Relaxed structures: amorphous SiO2/HfO2 with an oxide layer of 75% Gd and 25% Ti

Each slab has the added oxide between SiO2 below and HfO2 above. Learned potentials melted, quenched and relaxed it. DFT then relaxed only its middle, for up to 12 steps.

A slab (Gd6Hf24O109Si24Ti2), relaxed in r2SCAN:
165
Lattice="10.5 0 0 0 10.5 0 0 0 29" pbc="T T F"
O 8.124 0.929 5.148
O 9.106 3.44 5.349
O 7.974 6.078 5.292
O 0.269 1.223 5.42
O 7.489 8.835 5.365
O 5.513 0.102 5.462
Si 9.298 1.867 5.786
Si 7.098 10.354 5.81
O 2.879 0.58 5.96
Si 7.268 7.373 6.046
O 4.642 2.486 6.053
Si 8.251 4.642 6.071
O 5.643 7.14 6.085
O 1.047 9.253 6.225
Si 1.318 0.357 6.341
Si 4.408 0.924 6.345
O 6.774 4.021 6.271
O 4.247 4.987 6.308
O 2.831 7.26 6.404
Si 5.257 3.793 6.739
Si 4.265 6.544 6.728
Si 1.547 7.996 7.131
O 7.22 0.104 7.422
O 9.171 1.807 7.407
O 0.276 7.023 7.414
O 9.016 5.047 7.46
O 8.074 7.434 7.479
O 4.71 0.629 7.935
O 1.049 0.831 7.878
Si 9.333 6.546 8.034
O 5.75 8.758 8.238
O 4.401 6.579 8.35
O 5.366 3.629 8.352
O 2.059 8.61 8.539
Si 6.03 10.327 8.476
Si 10.263 1.562 8.559
O 2.837 3.448 8.912
O 0.227 2.95 9.189
Si 5.07 7.724 9.326
Si 4.332 3.35 9.527
O 9.424 0.603 9.592
O 9.294 6.587 9.624
O 6.618 0.387 9.864
Si 1.587 3.265 9.982
Si 2.376 8.786 10.153
O 6.334 7.54 10.343
O 3.888 8.162 10.296
Si 8.12 0.505 10.548
O 2.648 10.338 10.562
O 1.398 4.661 10.718
O 4.732 3.126 10.996
O 8.202 4.564 10.975
O 1.931 2.184 11.075
Si 8.918 6.008 11.073
O 1.304 8.117 11.113
O 8.08 1.857 11.426
O 8.132 9.564 11.356
Si 7.045 8.269 11.635
Si 1.964 0.71 11.788
Si 8.495 3.313 12.019
O 10.227 5.951 12.004
O 8.211 7.174 11.952
O 0.514 0.138 12.095
Si 0.668 4.652 12.181
O 10.085 3.419 12.35
Gd 10.29 8.63 12.578
O 6.177 8.56 12.9
O 2.986 0.957 13.056
O 7.476 3.517 13.243
O 1.804 4.679 13.256
Gd 4.863 2.509 13.437
O 3.367 8.938 14.16
O 0.278 6.899 14.294
Gd 5.192 7.399 14.523
O 0.491 9.473 14.511
O 6.373 5.535 14.559
O 3.729 3.707 14.673
Si 2.527 4.761 14.726
O 4.869 0.752 14.806
Si 7.248 4.214 14.783
O 3.132 6.292 14.848
Ti 3.146 0.139 14.885
Hf 1.807 7.952 15.074
O 6.362 2.933 15.338
O 8.999 0.502 15.447
O 1.693 1.405 15.457
O 8.709 4.457 15.474
O 1.4 4.346 15.819
Ti 0.209 0.249 15.914
Gd 6.869 0.43 15.922
Hf 10.088 5.962 15.986
O 5.599 8.644 16.239
O 2.166 9.561 16.344
O 8.906 7.413 16.527
O 1.17 7.171 16.762
Hf 1.983 2.658 17.173
O 3.637 1.48 17.321
O 0.082 1.898 17.425
O 7.126 1.795 17.617
Gd 5.304 3.147 17.593
O 10.325 4.977 17.742
O 10.452 9.876 17.703
O 3.292 4.152 17.83
O 6.983 4.612 17.783
Gd 8.815 3.326 17.868
O 7.168 9.841 17.861
Hf 5.499 8.492 18.238
Hf 1.673 8.559 18.237
Hf 8.803 8.551 18.151
O 3.615 9.262 18.371
O 4.951 6.633 18.663
O 7.295 7.519 18.951
O 1.886 1.768 19.15
O 10.289 7.661 19.084
O 2.139 6.871 19.21
Hf 3.602 0.607 19.302
Hf 7.111 0.734 19.432
Hf 0.05 0.775 19.377
O 5.265 1.727 19.407
Hf 3.472 5.398 19.392
Hf 6.857 5.653 19.417
Hf 0.235 5.784 19.494
O 8.869 1.887 19.585
O 5.265 4.457 19.926
O 8.778 4.844 19.851
O 1.621 9.838 19.868
O 5.5 9.761 19.897
O 8.828 9.868 19.869
O 1.713 4.487 19.982
O 0.04 0.494 21.547
O 3.54 0.501 21.543
O 7.04 0.501 21.545
O 3.541 5.752 21.548
O 0.044 5.744 21.55
O 7.039 5.754 21.55
O 0.042 3.218 21.741
O 3.541 3.226 21.744
O 7.044 3.228 21.738
O 0.04 8.468 21.732
O 3.541 8.475 21.745
O 7.04 8.475 21.744
Hf 1.791 4.34 22.033
Hf 5.292 4.344 22.029
Hf 8.794 4.342 22.032
Hf 1.789 9.588 22.025
Hf 5.29 9.592 22.031
Hf 8.791 9.591 22.026
Hf 0.04 1.751 23.132
Hf 3.539 1.753 23.129
Hf 7.041 1.757 23.128
Hf 0.041 7.005 23.13
Hf 3.54 7.003 23.134
Hf 7.04 7.007 23.135
O 1.789 0.458 23.497
O 5.288 0.463 23.5
O 8.789 0.461 23.498
O 1.793 5.711 23.504
O 5.289 5.713 23.503
O 8.791 5.713 23.503
O 1.788 2.9 23.561
O 5.293 2.904 23.553
O 8.791 2.903 23.558
O 1.785 8.153 23.556
O 5.291 8.155 23.562
O 8.794 8.155 23.555

A slab (Gd6Hf24O109Si24Ti2), relaxed in r2SCAN:
165
Lattice="10.5 0 0 0 10.5 0 0 0 29" pbc="T T F"
O 7.371 4.934 5.308
O 4.651 5.591 5.28
O 2.756 3.813 5.516
O 6.246 7.569 5.495
O 1.428 1.684 5.556
O 9.384 2.866 5.55
O 9.777 0.232 5.82
Si 6.162 5.963 5.798
O 4.251 1.66 5.982
Si 10.389 1.69 6.124
Si 8.045 3.649 6.137
Si 3.29 5.213 6.099
O 2.093 6.323 6.111
O 6.211 10.37 6.121
Si 2.782 2.344 6.204
O 6.855 2.518 6.16
O 8.3 8.687 6.268
Si 6.706 8.83 6.441
O 0.492 8.458 6.458
Si 5.757 1.38 6.596
Si 9.676 9.382 6.704
Si 1.117 7.121 7.15
O 6.214 5.723 7.403
O 8.59 4.231 7.577
O 3.717 4.89 7.629
O 10.267 6.33 7.636
O 10.495 1.789 7.756
O 2.528 2.356 7.823
O 6.161 8.542 7.938
O 5.701 1.542 8.208
O 9.468 9.701 8.274
O 0.676 4.146 8.44
Si 9.78 4.975 8.402
Si 5.046 5.304 8.435
O 2.06 7.514 8.421
Si 1.121 2.605 8.597
O 5.63 4.005 9.245
Si 6.09 7.737 9.326
O 4.878 6.609 9.398
O 7.464 6.913 9.518
Si 5.65 2.396 9.586
Si 1.94 8.383 9.823
O 1.006 9.73 9.77
Si 9.899 10.014 9.79
O 9.335 5.205 9.944
O 1.449 2.269 10.138
O 3.416 9.011 10.116
O 9.356 0.96 10.341
O 4.212 2.077 10.264
O 6.856 1.884 10.553
O 5.896 8.702 10.616
Si 8.169 6.052 10.674
O 9.287 8.934 10.791
Si 2.869 2.725 10.858
O 2.942 4.315 10.915
O 1.552 7.347 10.978
Si 4.48 9.093 11.324
Si 8.128 1.287 11.429
O 7.22 5.114 11.612
O 8.607 7.05 11.879
O 4.561 0.068 11.982
Gd 2.831 6.096 12.088
Si 8.522 8.779 12.242
O 7.851 10.356 12.21
O 2.615 2.029 12.341
O 8.582 2.398 12.525
O 4.088 8.04 12.519
Si 3.541 0.831 12.992
Gd 0.083 3.094 13.171
Ti 7.506 5.946 13.269
O 7.223 8.082 13.322
O 2.529 10.088 13.444
O 1.481 4.889 13.516
O 9.665 8.756 13.479
O 0.101 0.928 13.643
Ti 0.68 9.762 14.017
O 9 5.438 14.12
O 4.307 1.425 14.23
O 6.05 5.536 14.254
O 3.343 6.29 14.469
Hf 3.443 8.437 14.52
O 1.458 8.032 14.619
Si 6.875 8.65 14.837
Si 2.177 5.181 14.953
O 5.364 8.162 15.166
O 7.203 10.204 15.235
Gd 9.016 1.095 15.395
O 0.095 2.954 15.387
Gd 9.91 7.124 15.363
O 3.222 4.05 15.497
Hf 4.88 5.408 15.837
O 0.131 9.98 15.79
O 7.885 7.885 15.874
O 3.366 9.783 15.973
O 1.008 5.558 16.058
Gd 4.038 2.024 16.198
O 5.727 3.575 16.477
O 3.507 6.402 17.032
O 8.652 2.76 17.088
Hf 0.022 3.918 17.107
O 6.179 5.919 17.302
O 9.033 5.327 17.368
O 9.012 0.217 17.528
O 5.327 0.558 17.455
Gd 7.092 9.448 17.619
O 2.079 0.836 17.666
Hf 7.268 4.181 17.657
O 9.941 7.963 17.735
Hf 0.422 9.696 17.812
Hf 3.588 9.645 17.908
O 1.886 4.096 18.079
O 2.013 8.452 18.311
O 5.081 8.46 18.333
Hf 2.297 6.09 18.535
O 3.958 2.747 18.714
O 0.061 2.711 18.823
Hf 8.888 1.567 19.009
Hf 9.074 6.646 19.003
Hf 2.075 2.197 19.118
O 7.114 2.789 19.083
Hf 5.722 6.764 19.067
O 7.471 7.867 19.086
Hf 5.479 1.58 19.168
O 0.146 0.201 19.526
O 7.252 0.287 19.529
O 7.365 5.374 19.487
O 0.356 5.795 19.463
O 3.826 0.291 19.613
O 3.93 5.72 19.562
O 2.072 1.5 21.176
O 5.566 1.498 21.17
O 9.075 1.501 21.168
O 2.072 6.748 21.172
O 5.569 6.749 21.172
O 9.073 6.752 21.17
O 2.07 4.226 21.366
O 5.567 4.228 21.361
O 9.069 4.23 21.363
O 2.072 9.475 21.364
O 5.568 9.477 21.368
O 9.072 9.481 21.364
Hf 0.323 0.097 21.657
Hf 3.819 0.096 21.661
Hf 7.32 0.095 21.655
Hf 0.319 5.346 21.655
Hf 3.818 5.347 21.657
Hf 7.318 5.346 21.655
Hf 2.069 2.762 22.758
Hf 5.568 2.761 22.751
Hf 9.069 2.76 22.75
Hf 2.07 8.011 22.755
Hf 5.569 8.01 22.756
Hf 9.071 8.013 22.752
O 0.32 1.472 23.127
O 3.821 1.473 23.13
O 7.321 1.471 23.121
O 0.32 6.723 23.124
O 3.819 6.721 23.127
O 7.321 6.722 23.124
O 0.317 3.913 23.181
O 3.819 3.914 23.183
O 7.317 3.911 23.177
O 0.32 9.165 23.182
O 3.818 9.163 23.188
O 7.32 9.162 23.181

A slab (Gd6Hf24O109Si24Ti2), relaxed in r2SCAN:
165
Lattice="10.5 0 0 0 10.5 0 0 0 29" pbc="T T F"
O 0.847 8.879 5.036
O 0.932 1.259 5.252
O 0.265 6.257 5.363
O 2.784 7.264 5.378
Si 1.23 7.497 5.806
Si 0.783 10.255 5.887
O 1.045 3.868 5.957
O 8.918 4.305 6.025
O 5.348 8.243 5.988
O 4.71 5.647 6.116
Si 4.135 7.156 6.235
Si 10.377 4.962 6.27
Si 1.398 2.364 6.381
O 9.794 10.191 6.483
O 8.168 1.87 6.607
O 2.973 2.084 6.682
O 4.761 0.127 6.772
O 6.418 3.913 6.803
O 2.071 10.156 6.905
Si 7.937 3.423 6.98
O 7.31 9.97 6.988
Si 5.804 9.42 7.056
Si 8.584 0.428 7.23
Si 3.33 0.616 7.312
Si 5.347 4.935 7.432
O 1.03 7.616 7.436
O 0.608 2.029 7.762
O 10.328 5.417 7.832
O 3.703 7.353 7.794
O 4.253 4.157 8.341
O 5.888 6.121 8.454
O 8.192 3.64 8.553
Si 0.256 6.779 8.601
O 5.713 8.797 8.56
O 9.165 0.664 8.752
O 3.46 0.611 8.919
Si 4.938 7.411 8.851
Si 10.438 1.586 9.21
O 9.571 7.706 9.296
O 1.333 6.683 9.824
Si 3.771 3.777 9.873
O 1.155 0.982 10.092
Si 8.572 3.748 10.122
O 9.773 2.658 10.235
O 2.349 4.473 10.187
Si 2.751 0.927 10.293
O 4.528 7.398 10.348
O 3.481 2.339 10.569
O 9.256 5.149 10.569
O 4.915 4.366 10.793
Si 9.536 8.447 10.776
Si 1.917 5.771 11.02
O 8.249 9.419 11.024
O 7.315 3.68 11.156
O 0.387 9.105 11.29
O 3.233 10.334 11.393
O 5.961 10.444 11.534
Si 4.625 6.901 11.86
Si 6.034 4.341 11.951
Si 9.626 5.712 12.045
O 3.131 6.267 12.005
O 9.29 7.301 11.983
O 0.763 5.635 12.155
O 5.946 6.019 12.228
Si 4.575 9.981 12.227
Si 7.44 10.166 12.214
O 4.689 8.352 12.621
O 8.156 0.919 12.976
O 8.987 5.03 13.336
Gd 0.7 8.321 13.325
O 5.669 3.672 13.352
O 7.193 9.341 13.628
O 4.47 0.063 13.705
O 2.436 7.715 14.46
Ti 7.832 0.486 14.824
O 4.684 6.464 14.806
O 10.263 6.947 14.78
Gd 5.481 8.616 14.896
Ti 9.183 5.465 15.181
O 0.612 9.572 15.151
Gd 4.319 1.508 15.307
Gd 5.933 4.714 15.3
Si 3.158 6.564 15.29
O 6.633 1.637 15.44
O 2.286 5.213 15.412
O 7.5 6.647 15.42
O 7.947 4.109 15.627
O 9.298 1.056 15.854
O 2.008 1.862 15.895
O 10.378 4.056 16.115
O 7.254 9.602 16.189
O 4.573 10.118 16.272
O 4.153 3.544 16.361
Hf 0.668 0.475 16.471
Gd 0.85 7.698 16.601
Hf 1.751 3.788 16.659
O 3.159 7.222 16.808
Hf 7.9 7.763 17.01
Gd 8.641 2.829 17.11
O 9.45 6.311 17.098
O 5.893 7.904 17.353
O 9.589 8.881 17.598
O 6.138 4.787 17.765
O 1.571 9.67 17.816
Hf 5.8 10.173 17.842
O 0.195 2.011 17.914
O 5.477 1.61 18.087
O 1.164 5.55 18.134
Hf 4.666 3.413 18.319
Hf 4.342 7.338 18.48
O 2.561 3.251 18.64
O 3.862 5.359 18.729
O 4.237 9.349 18.921
O 8.445 4.297 19.048
Hf 9.776 5.745 18.993
O 7.449 9.885 19.029
O 8.072 7.044 19.058
Hf 9.152 9.112 19.541
Hf 1.151 2.056 19.622
Hf 6.75 5.377 19.567
Hf 2.325 9.469 19.645
O 2.599 7.378 19.704
Hf 2.275 5.399 19.816
O 2.633 0.838 19.896
O 0.065 0.11 20.027
O 5.563 7.001 20.045
O 5.563 3.847 20.116
O 0.547 4.011 20.121
O 10.439 7.399 20.051
O 3.885 2.075 21.68
O 9.132 2.073 21.677
O 3.88 5.566 21.682
O 9.129 5.566 21.684
O 3.883 9.065 21.683
O 9.132 9.063 21.682
O 1.158 2.069 21.877
O 6.409 2.068 21.872
O 1.155 5.568 21.885
O 6.406 5.567 21.879
O 1.157 9.066 21.88
O 6.407 9.066 21.877
Hf 0.046 0.318 22.164
Hf 5.295 0.318 22.166
Hf 0.042 3.817 22.169
Hf 5.292 3.817 22.165
Hf 0.043 7.317 22.172
Hf 5.292 7.315 22.166
Hf 2.63 2.068 23.264
Hf 7.88 2.068 23.261
Hf 2.629 5.566 23.269
Hf 7.878 5.566 23.267
Hf 2.628 9.066 23.267
Hf 7.878 9.066 23.265
O 3.923 0.319 23.636
O 9.171 0.32 23.631
O 3.921 3.817 23.639
O 9.171 3.816 23.641
O 3.92 7.316 23.637
O 9.17 7.317 23.642
O 1.482 0.318 23.69
O 6.732 0.319 23.69
O 1.48 3.816 23.696
O 6.73 3.816 23.69
O 1.48 7.319 23.7
O 6.729 7.318 23.693
